Relaxed structures: I4/mcm Ba3SiO5(001) on I4/mmm Ba2HfS4(001)

1 cell of Ba3SiO5(001) on 2 of Ba2HfS4(001), with [010] along [1-10]; the film is strained by −4.0% and −4.0% in the plane and +4.2% along its normal. The learned potential PET-MAD placed the film on the substrate, for up to three pairs of terminations. DFT then relaxed up to 6 Å on each side of the interface, with the rest of the substrate held and the rest of the film rigid, and the same atoms of each slab alone.

The interface (36 Ba, 6 Hf, 40 O, 24 S and 8 Si atoms), relaxed in r2SCAN+rVV10:
114
Lattice="4.9221 4.9221 0 -4.9221 4.9221 0 0 0 60.48" pbc="T T F"
S -0.003 4.919 6.772
S 4.919 4.919 6.772
Ba -2.458 2.459 7.191
Ba -2.458 7.381 7.191
S 0.004 2.459 9.331
Hf -4.921 4.92 9.291
S -2.46 4.919 9.331
Hf 0.001 4.92 9.291
S 2.462 4.919 9.331
S 0.004 7.381 9.331
Ba -2.461 2.461 11.565
Ba 2.461 2.461 11.565
S 0 0 11.884
S 0 4.922 11.884
S -2.461 2.461 14.639
S 2.461 2.461 14.639
Ba 0 0 14.958
Ba 0 4.922 14.958
Hf -2.461 2.461 17.196
S 0 2.461 17.196
Hf 2.461 2.461 17.196
S -2.461 4.922 17.196
S 2.461 4.922 17.196
S 0 7.383 17.196
Ba 0 0 19.434
Ba 0 4.922 19.434
S -2.461 2.461 19.752
S 2.461 2.461 19.752
S 0 0 22.508
S 0 4.922 22.508
Ba -2.461 2.461 22.827
Ba 2.461 2.461 22.827
S -0.001 2.465 25.009
S -2.461 4.946 25.013
Hf 0.003 0.011 25.118
Hf -0.015 4.912 25.065
S 2.454 4.922 25.093
S -0.021 7.382 25.12
Ba 2.418 2.464 27.112
Ba 2.419 7.379 27.383
S 0.113 0.116 27.644
S -0.064 4.779 27.665
O 2.459 6.852 29.724
Ba -0.239 2.132 30.48
Ba 0.395 6.007 30.587
O 1.364 4.113 32.249
O -1.219 4.056 32.291
O 0.043 0.57 32.373
O -0.014 7.693 32.382
Si 0.082 4.097 33.273
Si 0.029 9.054 33.271
Ba -2.402 6.567 33.37
Ba 2.527 6.62 33.428
O 0.105 2.829 34.325
O -3.59 4.117 34.302
O 3.677 4.155 34.33
O 0.078 5.396 34.29
O -2.391 6.58 36.142
Ba 0.07 0.933 36.201
Ba -1.666 4.132 36.203
Ba 1.803 4.124 36.205
O 2.525 6.599 36.166
Ba 0.058 7.318 36.189
O 0.087 2.834 38.126
O -3.561 4.149 38.127
O 3.694 4.105 38.128
O 0.047 5.422 38.129
Si 0.067 4.127 39.134
Ba -2.394 6.588 39.134
Ba 2.527 6.588 39.131
Si 0.067 9.05 39.134
O 0.046 0.501 40.139
O -1.228 4.107 40.141
O 1.361 4.145 40.14
O 0.089 7.756 40.141
Ba 0.064 2.381 42.059
Ba -3.11 4.123 42.06
Ba 3.241 4.131 42.061
Ba 0.071 5.874 42.059
O -2.393 6.588 42.064
O 2.528 6.588 42.061
O 0.047 0.5 43.983
O -1.228 4.105 43.982
O 1.361 4.149 43.981
O 0.087 7.756 43.98
Si 0.067 4.128 44.987
Ba -2.395 6.588 44.985
Ba 2.528 6.588 44.988
Si 0.067 9.049 44.988
O 0.089 2.834 45.995
O -3.561 4.145 45.994
O 3.694 4.107 45.994
O 0.046 5.423 45.993
Ba 0.071 0.952 47.913
Ba -1.681 4.131 47.914
Ba 1.812 4.123 47.914
O -2.394 6.588 47.915
O 2.529 6.588 47.918
Ba 0.064 7.303 47.913
O 0.12 2.837 49.826
O 3.701 4.097 49.817
O -3.563 4.155 49.815
O 0.012 5.415 49.822
Ba 2.529 6.589 50.748
Ba -2.396 6.588 50.778
Si 0.069 9.047 50.839
Si 0.067 4.127 50.861
O -1.281 4.032 51.776
O 1.418 4.224 51.772
O 0.117 7.763 51.849
O 0.023 0.484 51.851
Ba 3.041 3.839 53.563
Ba -2.901 4.42 53.569
O -2.412 6.596 53.747

The strained slab of I4/mcm Ba3SiO5(001) alone (24 Ba, 40 O and 8 Si atoms), relaxed in r2SCAN+rVV10:
72
Lattice="4.9221 4.9221 0 -4.9221 4.9221 0 0 0 38.4" pbc="T T F"
O 2.534 6.601 7.442
Ba -0.205 2.211 7.713
Ba 0.352 6.069 7.714
O 1.355 4.089 9.385
O -1.206 4.187 9.385
O 0.162 0.572 9.483
O -0.014 7.707 9.483
Si 0.075 4.139 10.402
Si 0.074 9.062 10.388
Ba -2.387 6.6 10.519
Ba 2.535 6.601 10.467
O 0.032 2.853 11.427
O -3.56 4.08 11.425
O 3.708 4.199 11.425
O 0.118 5.426 11.426
O -2.387 6.6 13.237
Ba 0.069 0.95 13.323
Ba -1.665 4.132 13.331
Ba 1.813 4.146 13.331
Ba 0.08 7.329 13.323
O 2.535 6.6 13.366
O 0.094 2.845 15.253
O 3.701 4.117 15.254
O -3.554 4.161 15.253
O 0.054 5.434 15.255
Si 0.074 4.139 16.261
Ba -2.387 6.599 16.261
Ba 2.534 6.599 16.257
Si 0.074 9.062 16.26
O 0.053 0.513 17.266
O -1.221 4.119 17.267
O 1.368 4.157 17.267
O 0.096 7.768 17.267
Ba 0.071 2.392 19.186
Ba -3.103 4.135 19.186
Ba 3.248 4.143 19.187
Ba 0.078 5.885 19.186
O -2.386 6.6 19.19
O 2.535 6.599 19.187
O 0.054 0.512 21.109
O -1.221 4.117 21.108
O 1.368 4.161 21.107
O 0.094 7.768 21.106
Si 0.074 4.14 22.113
Ba -2.388 6.599 22.111
Ba 2.535 6.599 22.114
Si 0.074 9.061 22.114
O 0.096 2.846 23.121
O 3.701 4.119 23.12
O -3.554 4.157 23.12
O 0.053 5.435 23.119
Ba 0.078 0.963 25.039
Ba -1.674 4.143 25.04
Ba 1.819 4.135 25.04
O -2.387 6.599 25.041
O 2.536 6.6 25.044
Ba 0.071 7.314 25.039
O 3.708 4.109 26.943
O -3.556 4.166 26.941
O 0.019 5.426 26.948
O 0.127 2.848 26.952
Ba -2.389 6.6 27.904
Ba 2.536 6.6 27.875
Si 0.074 4.139 27.987
Si 0.077 9.058 27.965
O -1.274 4.044 28.902
O 1.425 4.235 28.899
O 0.03 0.495 28.977
O 0.124 7.774 28.976
Ba 3.048 3.85 30.689
Ba -2.894 4.431 30.696
O -2.405 6.607 30.873
